Relaxed surfaces of Pd12Co4S7 (I-43m)

Miller indices refer to the conventional cell with roughly a = 8.8 Å. A slab's termination, or an adsorbate's site, needn't be the most stable one. Unless it was free, the lattice is the bulk crystal's, which may come from another functional.

A (111) slab (16 Co, 48 Pd and 28 S atoms, net moment 0.1 μB), relaxed in r2SCAN with the first 39 atoms held:
92
Lattice="12.5181 0 0 6.2235 10.8615 0 0 0 24.5105" pbc="T T F"
Pd 12.459 1.704 10.392
Pd 7.672 9.963 10.392
Pd 17.186 9.96 10.389
S 6.221 1.468 10.934
S 8.009 4.642 10.897
S 4.366 4.668 10.934
Pd 10.318 4.242 11.206
Pd 14.576 4.242 11.207
Pd 8.81 6.844 11.206
Pd 16.071 6.848 11.211
Pd 10.927 10.538 11.207
Pd 13.932 10.539 11.211
Pd 2.564 1.486 11.308
Pd 9.825 1.489 11.313
Pd 6.176 7.784 11.313
S 12.414 7.194 11.353
S 12.447 3.586 11.669
S 9.3 9.017 11.669
S 15.559 9.017 11.669
Co 4.8 2.782 12.18
Co 7.576 2.835 12.255
Co 6.226 5.164 12.255
Co 18.632 10.798 12.543
Pd 10.927 6.332 12.947
Pd 13.931 6.336 12.949
Pd 12.423 8.938 12.949
S 1.75 1.014 13.455
S 10.626 1.041 13.492
S 6.185 8.702 13.492
Pd 4.059 0.614 13.764
Pd 8.317 0.615 13.764
Pd 2.551 3.217 13.764
Pd 9.812 3.221 13.768
Pd 4.668 6.911 13.764
Pd 7.673 6.912 13.768
S 6.155 3.567 13.911
Pd 12.435 4.157 13.871
Pd 9.789 8.723 13.871
Pd 15.047 8.72 13.865
Co 12.375 7.162 7.545
Pd 4.949 2.875 8.062
S 14.281 8.283 8.09
Co 1.546 0.883 8.189
Pd 7.669 2.845 8.176
Pd 6.285 5.245 8.18
S 12.534 5.105 8.328
S 10.661 8.318 8.313
Pd 15.048 10.452 8.649
Pd 11.007 3.352 8.679
Pd 14.042 3.411 8.66
Pd 8.378 7.882 8.677
Pd 16.542 7.863 8.652
Pd 9.949 10.467 8.658
Pd 6.283 0.594 8.819
Pd 3.638 5.159 8.822
Pd 8.893 5.153 8.833
S 18.542 10.753 8.787
S 9.428 1.747 9.031
S 6.198 7.319 9.029
S 3.217 1.851 9.053
Co 11.099 6.429 9.587
Co 13.876 6.565 9.726
Co 12.592 8.777 9.723
Co 6.193 3.587 10.123
S 9.3 5.39 14.216
S 15.565 5.387 14.219
S 12.406 10.819 14.215
Co 17.286 10.029 14.766
Co 12.497 1.52 14.907
Co 7.506 10.08 14.906
Pd 4.631 2.648 15.506
Pd 7.751 2.717 15.507
Pd 6.156 5.369 15.49
Co 10.994 6.29 15.502
Co 14.096 6.528 15.525
Co 12.167 8.917 15.517
S 12.646 4.985 16.183
S 14.252 8.585 16.23
Pd 6.217 0.607 16.337
Pd 14.011 3.14 16.33
Pd 10.981 3.338 16.286
Pd 3.609 5.022 16.348
Pd 8.739 5.105 16.348
Pd 16.5 7.905 16.292
S 10.282 8.208 16.326
Pd 9.737 10.471 16.312
Pd 15.161 10.688 16.341
Pd 8.025 7.85 16.353
S 18.56 10.768 16.397
S 3.17 1.755 16.995
S 9.308 1.973 16.97
S 5.984 7.078 16.96

A (111) slab (16 Co, 48 Pd and 28 S atoms, net moment 0.2 μB), relaxed in r2SCAN with the first 42 atoms held:
92
Lattice="12.5181 0 0 6.2235 10.8615 0 0 0 24.2226" pbc="T T F"
Pd 12.459 1.704 10.104
Pd 7.672 9.963 10.104
Pd 17.186 9.96 10.101
S 6.221 1.468 10.646
S 8.009 4.642 10.609
S 4.366 4.668 10.646
Pd 10.318 4.242 10.919
Pd 14.576 4.242 10.919
Pd 8.81 6.844 10.919
Pd 16.071 6.848 10.923
Pd 10.927 10.538 10.919
Pd 13.932 10.539 10.923
Pd 2.564 1.486 11.02
Pd 9.825 1.489 11.026
Pd 6.176 7.784 11.026
S 12.414 7.194 11.065
S 12.447 3.586 11.381
S 9.3 9.017 11.381
S 15.559 9.017 11.381
Co 4.8 2.782 11.892
Co 7.576 2.835 11.967
Co 6.226 5.164 11.967
Co 18.632 10.798 12.255
Pd 10.927 6.332 12.659
Pd 13.931 6.336 12.661
Pd 12.423 8.938 12.661
S 1.75 1.014 13.167
S 10.626 1.041 13.204
S 6.185 8.702 13.204
Pd 4.059 0.614 13.476
Pd 8.317 0.615 13.477
Pd 2.551 3.217 13.476
Pd 9.812 3.221 13.48
Pd 4.668 6.911 13.477
Pd 7.673 6.912 13.48
S 6.155 3.567 13.623
Pd 12.435 4.157 13.583
Pd 9.789 8.723 13.583
Pd 15.047 8.72 13.578
S 9.3 5.39 13.939
S 15.559 5.39 13.939
S 12.412 10.82 13.939
Co 12.336 7.149 7.303
S 14.253 8.26 7.814
Pd 4.824 2.796 7.897
Pd 7.593 2.795 7.918
Pd 6.2 5.198 7.918
S 12.498 5.061 8.026
S 10.604 8.328 8.026
Pd 10.951 3.337 8.404
Pd 13.98 3.335 8.406
Pd 8.34 7.843 8.404
Pd 16.513 7.841 8.371
Pd 15.013 10.429 8.371
Pd 9.844 10.472 8.406
Pd 8.828 5.116 8.532
Pd 6.214 0.548 8.553
Pd 3.565 5.119 8.553
S 18.688 10.831 8.6
S 3.019 1.75 8.745
S 9.4 1.716 8.742
S 6.162 7.303 8.742
Co 11.069 6.415 9.308
Co 13.859 6.543 9.44
Co 12.567 8.772 9.44
Co 6.178 3.58 9.866
Co 17.275 10.011 14.439
Co 12.157 7.045 14.637
Co 12.496 1.516 14.653
Co 7.528 10.089 14.653
Pd 4.588 2.659 15.184
Pd 7.718 2.707 15.158
Pd 6.186 5.351 15.158
Co 14.461 6.696 15.341
Co 12.999 9.218 15.341
S 12.679 5.159 15.814
S 10.78 8.437 15.814
Pd 11.029 3.394 15.995
Pd 8.428 7.882 15.995
Pd 6.134 0.707 16.09
Pd 13.989 3.238 16.057
Pd 3.663 4.971 16.09
Pd 8.704 5.044 16.096
Pd 9.764 10.528 16.057
S 18.517 10.731 16.125
Pd 8.924 0.043 16.156
Pd 4.474 7.722 16.156
S 14.896 8.633 16.243
Co 10.811 6.265 16.414
S 3.104 1.799 16.681
S 9.238 2.247 16.776
S 6.542 6.899 16.776

A (110) slab (16 Co, 48 Pd and 28 S atoms), relaxed in r2SCAN with the first 36 atoms held:
92
Lattice="8.8265 0 0 0 12.5536 0 0 0 27.1791" pbc="T T F"
S 0 0 11.913
Co 5.425 1.346 11.913
S 3.145 1.849 11.913
Pd 8.036 2.133 11.913
Pd 3.623 4.144 11.913
S 7.558 4.428 11.913
Co 1.012 4.93 11.913
S 4.413 6.277 11.913
Co 1.012 7.623 11.913
S 7.558 8.126 11.913
Pd 3.623 8.41 11.913
Pd 8.036 10.421 11.913
S 3.145 10.704 11.913
Co 5.425 11.207 11.913
Co 3.402 0 13.259
Co 7.815 6.277 13.259
Pd 1.501 2.638 13.417
Pd 5.914 3.638 13.417
Pd 5.914 8.915 13.417
Pd 1.501 9.915 13.417
S 5.682 0 13.762
S 1.268 6.277 13.762
Pd 0.791 0 14.046
Pd 5.204 6.277 14.046
Pd 7.325 1.504 14.551
Pd 2.912 4.773 14.551
Pd 2.912 7.781 14.551
Pd 7.325 11.05 14.551
S 0 3.138 15.051
S 4.413 3.138 15.051
S 0 9.415 15.051
S 4.413 9.415 15.051
Pd 2.912 1.504 15.551
Pd 7.325 4.773 15.551
Pd 7.325 7.781 15.551
Pd 2.912 11.05 15.551
S 7.38 2.927 7.353
S 2.967 3.349 7.353
S 2.967 9.204 7.353
S 7.38 9.626 7.353
Pd 5.12 2.845 8.048
Pd 0.707 3.432 8.048
Pd 0.707 9.122 8.048
Pd 5.12 9.709 8.048
Pd 5.087 0 8.233
Pd 0.674 6.277 8.233
Pd 2.72 1.349 8.399
Pd 7.134 4.928 8.399
Pd 7.134 7.626 8.399
Pd 2.72 11.204 8.399
Pd 7.382 1.572 9.193
Pd 2.969 4.705 9.193
Pd 2.969 7.849 9.193
Pd 7.382 10.982 9.193
Pd 0.874 0 9.844
Pd 5.287 6.277 9.844
S 5.976 0 10.243
S 1.562 6.277 10.243
Pd 1.518 2.631 10.488
Pd 5.932 3.645 10.488
Pd 5.932 8.908 10.488
Pd 1.518 9.922 10.488
Co 3.552 0 10.561
Co 7.965 6.277 10.561
Pd 5.182 0 16.11
Pd 0.768 6.277 16.11
S 1.263 0 16.276
S 5.676 6.277 16.276
Pd 5.895 2.635 16.72
Pd 1.482 3.641 16.72
Pd 1.482 8.912 16.72
Pd 5.895 9.918 16.72
Co 7.82 0 16.83
Co 3.407 6.277 16.83
Co 1.053 1.302 18.076
Co 5.466 4.975 18.076
Co 5.466 7.579 18.076
Co 1.053 11.252 18.076
S 7.564 1.874 18.179
Pd 3.592 2.097 18.178
Pd 8.005 4.179 18.178
S 3.15 4.403 18.179
S 3.15 8.15 18.179
Pd 8.005 8.374 18.178
Pd 3.592 10.456 18.178
S 7.564 10.68 18.179
S 4.456 0 18.302
S 0.042 6.277 18.302
Co 7.693 0 19.395
Co 3.28 6.277 19.395
S 1.015 0 19.92
S 5.428 6.277 19.92

A (100) slab (16 Co, 48 Pd and 28 S atoms), relaxed in r2SCAN:
92
Lattice="8.8265 0 0 0 8.8767 0 0 0 30.6139" pbc="T T F"
Pd 5.777 0.968 7.247
Pd 3.049 7.909 7.247
Pd 7.889 2.764 7.313
S 3.29 3.102 7.284
S 5.537 5.775 7.284
Pd 0.938 6.112 7.312
Co 5.462 3.539 7.795
Co 3.365 5.338 7.795
Pd 1.606 1.49 7.852
Pd 7.221 7.387 7.852
S 0 4.438 8.417
S 0 0 8.49
S 4.413 0 8.687
Pd 7.327 1.431 9.519
Co 3.36 3.498 9.547
Co 5.466 5.379 9.547
Pd 1.499 7.446 9.519
Pd 0.763 3.004 10.039
S 5.681 3.115 10.012
S 3.145 5.762 10.012
Pd 8.064 5.873 10.039
Pd 2.937 0.835 10.178
Pd 5.889 8.041 10.178
Pd 5.198 1.504 11.62
Pd 7.347 3.63 11.579
Pd 1.479 5.247 11.579
Pd 3.628 7.372 11.62
S 1.219 1.37 11.719
S 7.607 7.507 11.719
Co 7.796 0.9 12.136
Co 1.031 7.977 12.136
Pd 2.897 2.948 12.273
Pd 5.929 5.928 12.273
S 4.413 0 13.124
S 0 4.438 13.096
S 4.413 4.438 13.094
Pd 5.923 2.934 13.896
Pd 2.904 5.942 13.896
Co 1.022 0.969 14.002
Co 7.804 7.907 14.002
S 7.557 1.292 14.381
S 1.27 7.585 14.381
Pd 3.621 1.529 14.608
Pd 1.499 3.636 14.604
Pd 7.328 5.241 14.604
Pd 5.205 7.347 14.608
Pd 5.912 0.802 16.01
Pd 8.034 2.909 16.006
Pd 0.792 5.968 16.006
Pd 2.914 8.074 16.01
S 3.143 3.147 16.233
S 5.683 5.73 16.233
Co 5.436 3.469 16.611
Co 3.391 5.408 16.612
Pd 1.509 1.504 16.718
Pd 7.317 7.373 16.718
S 0 0 17.519
S 4.413 0 17.518
S 0 4.438 17.489
Pd 7.311 1.49 18.341
Pd 1.516 7.387 18.341
Co 3.382 3.538 18.478
Co 5.444 5.339 18.478
S 5.633 3.068 18.895
S 3.194 5.808 18.895
Pd 2.934 0.808 19.035
Pd 0.785 2.934 18.994
Pd 8.041 5.943 18.994
Pd 5.892 8.068 19.035
Pd 7.35 3.603 20.436
Pd 1.476 5.274 20.436
S 1.268 1.324 20.602
Pd 5.176 1.435 20.575
Pd 3.651 7.442 20.575
S 7.559 7.553 20.602
Co 7.773 0.941 21.067
Pd 2.914 3.007 21.095
Pd 5.913 5.869 21.095
Co 1.053 7.936 21.067
S 0 4.438 21.927
S 4.413 4.439 22.124
S 4.413 0 22.197
Co 1.048 0.899 22.819
Pd 6.019 2.949 22.762
Pd 2.807 5.928 22.761
Co 7.778 7.977 22.819
S 7.703 1.336 23.33
Pd 3.476 1.673 23.301
Pd 5.35 7.203 23.301
S 1.123 7.54 23.33
Pd 1.364 3.47 23.367
Pd 7.462 5.406 23.367
